Relaxed surfaces of TeFe2O6 (P42/mnm)

Miller indices refer to the conventional cell with roughly a = 4.6 Å, c = 9.1 Å. A slab's termination, or an adsorbate's site, needn't be the most stable one. Unless it was free, the lattice is the bulk crystal's, which may come from another functional.

A (110) slab (16 Fe, 48 O and 8 Te atoms), relaxed in r2SCAN:
72
Lattice="6.525 0 0 0 9.0937 0 0 0 26.7042" pbc="T T F"
O 0 0 7.101
O 0 3.094 7.1
O 0 5.999 7.1
Fe 0 1.462 8.135
Fe 0 7.631 8.135
O 2.047 1.447 8.322
O 4.478 1.447 8.322
Te 0 4.547 8.287
O 2.011 4.547 8.313
O 4.514 4.547 8.313
O 2.047 7.647 8.322
O 4.478 7.647 8.322
Te 3.263 0 8.636
Fe 3.263 3.066 8.63
Fe 3.263 6.027 8.63
O 0 3.124 9.635
O 0 5.97 9.635
O 0 0 9.715
O 3.263 0 10.481
O 3.263 3.072 10.518
O 3.263 6.021 10.517
Te 0 0 11.599
Fe 0 3.044 11.555
Fe 0 6.05 11.555
O 1.27 1.47 11.691
O 5.255 1.47 11.691
O 1.344 4.547 11.703
O 5.181 4.547 11.703
O 1.27 7.624 11.691
O 5.255 7.624 11.691
Te 3.263 4.547 11.806
Fe 3.263 1.512 11.884
Fe 3.263 7.582 11.884
O 3.263 3.089 13.049
O 3.263 6.005 13.049
O 3.263 0 13.127
O 0 0 13.577
O 0 3.089 13.655
O 0 6.005 13.656
Fe 0 1.512 14.82
Fe 0 7.582 14.82
Te 0 4.547 14.898
O 1.993 1.47 15.013
O 4.532 1.47 15.013
O 1.918 4.547 15.001
O 4.607 4.547 15.001
O 1.993 7.624 15.013
O 4.532 7.624 15.013
Te 3.263 0 15.106
Fe 3.263 3.044 15.149
Fe 3.263 6.05 15.149
O 0 0 16.223
O 0 3.072 16.187
O 0 6.021 16.187
O 3.263 0 16.989
O 3.263 3.124 17.069
O 3.263 5.97 17.069
Te 0 0 18.068
Fe 0 3.066 18.074
Fe 0 6.027 18.074
O 1.216 1.447 18.382
O 5.309 1.447 18.382
O 1.251 4.547 18.391
Te 3.263 4.547 18.418
O 5.274 4.547 18.391
O 1.216 7.647 18.382
O 5.309 7.647 18.382
Fe 3.263 1.462 18.569
Fe 3.263 7.631 18.569
O 3.263 0 19.603
O 3.263 3.094 19.604
O 3.263 5.999 19.604

A (100) slab (12 Fe, 36 O and 6 Te atoms), relaxed in r2SCAN:
54
Lattice="4.6139 0 0 0 9.0937 0 0 0 27.6733" pbc="T T F"
O 0.716 1.416 7.086
O 0.584 4.547 7.092
O 0.715 7.678 7.086
Fe 0.162 3.064 8.015
Fe 0.161 6.03 8.015
Te 0.083 0 8.144
O 3.595 1.427 8.857
O 3.575 4.547 8.903
O 3.595 7.667 8.857
O 1.336 0 9.53
O 1.399 3.059 9.507
O 1.399 6.035 9.507
Te 2.343 4.547 10.34
Fe 2.364 1.514 10.398
Fe 2.364 7.579 10.398
O 3.257 3.084 11.234
O 3.257 6.009 11.234
O 3.319 0 11.296
O 1.003 4.547 11.741
O 0.951 1.464 11.822
O 0.951 7.63 11.822
Te 0.045 0 12.695
Fe 0.043 3.047 12.673
Fe 0.043 6.046 12.673
O 3.751 1.464 13.566
O 3.704 4.547 13.593
O 3.751 7.63 13.566
O 1.397 0 14.08
O 1.444 3.083 14.107
O 1.444 6.011 14.107
Fe 2.35 1.499 15
Te 2.352 4.547 14.978
Fe 2.35 7.594 15
O 3.31 0 15.932
O 3.258 3.083 15.851
O 3.258 6.011 15.851
O 0.95 1.463 16.439
O 1.012 4.547 16.377
O 0.95 7.631 16.439
Te 0.036 0 17.333
Fe 0.057 3.033 17.275
Fe 0.057 6.061 17.275
O 3.643 4.547 18.143
O 3.706 1.488 18.166
O 3.706 7.605 18.166
O 1.268 0 18.771
O 1.288 3.12 18.816
O 1.288 5.973 18.816
Te 2.39 4.547 19.529
Fe 2.468 1.483 19.659
Fe 2.469 7.611 19.659
O 2.891 0 20.581
O 3.022 3.131 20.588
O 3.023 5.962 20.587

A (101) slab (12 Fe, 36 O and 6 Te atoms), relaxed in r2SCAN:
54
Lattice="4.6139 0 0 0 10.1972 0 0 0 25.4021" pbc="T T F"
O 1.604 2 7.104
O 0.703 7.099 7.104
O 3.55 3.871 7.253
O 3.37 8.969 7.253
Fe 2.373 0.292 7.506
Fe 4.548 5.39 7.506
Te 2.364 3.036 8.501
O 1.367 4.709 8.496
Te 4.556 8.135 8.501
O 0.94 9.808 8.496
O 3.373 1.377 8.742
O 3.548 6.475 8.742
O 1.038 2.388 9.8
O 1.269 7.486 9.8
Fe 0.049 0.637 10.006
O 3.246 3.946 9.982
Fe 2.258 5.735 10.006
O 3.674 9.044 9.982
O 1.419 0.014 11.25
Fe 0.017 3.298 11.288
O 0.888 5.113 11.25
Fe 2.29 8.397 11.288
O 3.68 1.553 11.486
O 3.241 6.652 11.486
O 1.414 2.628 12.582
O 0.893 7.727 12.582
Te 2.307 0.923 12.701
Te 0 6.022 12.701
O 3.721 4.317 12.821
O 3.2 9.415 12.821
O 0.933 0.293 13.916
O 1.374 5.391 13.916
Fe 2.324 3.647 14.114
Fe 4.597 8.745 14.114
O 3.194 1.832 14.152
O 3.726 6.93 14.152
Fe 4.565 1.209 15.396
O 0.939 2.999 15.421
Fe 2.356 6.308 15.396
O 1.368 8.098 15.421
O 3.345 4.557 15.602
O 3.576 9.655 15.602
O 1.241 0.469 16.66
O 1.066 5.568 16.66
O 3.674 2.236 16.906
Te 0.057 3.908 16.901
O 3.247 7.334 16.906
Te 2.25 9.007 16.901
Fe 2.241 1.554 17.896
Fe 0.066 6.653 17.896
O 1.244 3.075 18.149
O 1.063 8.173 18.149
O 3.911 4.944 18.298
O 3.01 10.043 18.298

A (211) slab (24 Fe, 72 O and 12 Te atoms), relaxed in r2SCAN:
108
Lattice="10.1972 0 0 4.1753 9.4344 0 0 0 27.2993" pbc="T T F"
O 6.116 7.76 7.156
O 8.726 1.993 7.642
O 8.965 6.803 7.669
O 6.796 5.193 7.828
Fe 7.638 3.643 8.208
Fe 4.603 8.246 8.202
O 0.963 0.656 8.399
O 11.731 5.543 8.409
Te 7.268 6.96 8.447
Te 10.174 2.288 8.783
O 9.435 4.079 8.752
O 13.065 8.42 8.819
Fe 10.096 5.95 9.011
O 1.765 2.824 9.141
O 4.221 4.221 9.114
O 7.842 8.825 9.074
Fe 2.71 1.032 9.465
O 5.579 7.274 9.521
Fe 2.429 4.733 9.738
O 6.805 3.028 9.769
O 4.526 1.623 9.882
O 10.603 7.658 9.859
O 8.111 6.219 10.034
Fe 9.502 9.241 10.111
O 9.567 1.836 10.466
O 7.224 0.416 10.617
Te 5.043 3.415 10.579
O 3.027 6.427 10.609
Te 12.343 8.149 10.566
O 10.871 4.92 10.826
O 2.091 0.637 11.202
O 5.743 5.105 11.229
Fe 4.823 6.876 11.292
Fe 7.739 2.18 11.417
O 14.024 8.692 11.358
O 3.361 3.635 11.457
Fe 7.54 5.753 11.822
O 8.872 8.908 11.849
O 8.494 3.961 11.897
Fe 10.447 0.976 12.137
O 5.935 2.522 12.074
O 6.572 7.513 12.072
O 11.666 7.748 12.379
O 11.1 2.792 12.597
Te 10.241 4.537 12.55
O 9.309 6.23 12.683
Te 7.158 9.213 12.723
O 8.688 1.308 12.917
O 4.188 6.493 13.137
O 3.611 1.508 13.273
Fe 2.734 3.325 13.278
O 11.925 5.067 13.359
Fe 9.926 8 13.374
O 1.283 0.102 13.548
O 6.827 5.334 13.751
O 6.382 0.369 13.94
Fe 12.556 6.87 13.925
Fe 5.376 2.112 14.021
O 4.499 3.928 14.026
O 8.097 8.378 14.162
O 9.619 4.128 14.382
Te 5.127 5.657 14.576
O 13.174 8.64 14.616
Te 8.066 0.899 14.748
O 7.207 2.644 14.702
O 10.816 7.122 14.92
O 2.175 2.914 15.225
Fe 7.86 4.46 15.161
O 5.713 7.358 15.227
O 9.813 1.475 15.402
O 3.413 5.963 15.45
Fe 4.746 9.117 15.477
O 4.748 1.801 15.842
Fe 10.568 3.256 15.882
O 8.459 6.179 15.941
Fe 7.462 7.994 16.008
O 2.367 0.331 16.07
O 6.019 4.798 16.097
O 7.437 0.516 16.473
Te 3.067 2.021 16.72
O 11.083 5.02 16.682
Te 10.139 6.721 16.732
O 9.258 8.443 16.689
O 8.74 3.6 16.833
Fe 2.783 5.629 17.188
O 4.174 8.651 17.264
O 3.584 3.813 17.417
O 11.879 7.212 17.439
O 1.305 2.408 17.53
Fe 5.68 0.703 17.561
Fe 5.4 4.404 17.834
O 6.706 7.596 17.778
O 3.889 1.216 18.185
O 6.345 2.612 18.158
O 4.444 6.045 18.225
Fe 12.386 8.921 18.286
O 8.873 1.357 18.547
Te 8.133 3.148 18.516
O 9.417 6.451 18.479
O 7.147 4.78 18.9
Te 5.017 7.91 18.851
O 10.752 9.327 18.889
Fe 10.67 1.793 19.091
Fe 7.682 6.624 19.097
O 1.314 0.243 19.47
O 13.517 8.068 19.629
O 9.581 3.444 19.657
O 6.169 7.11 20.143
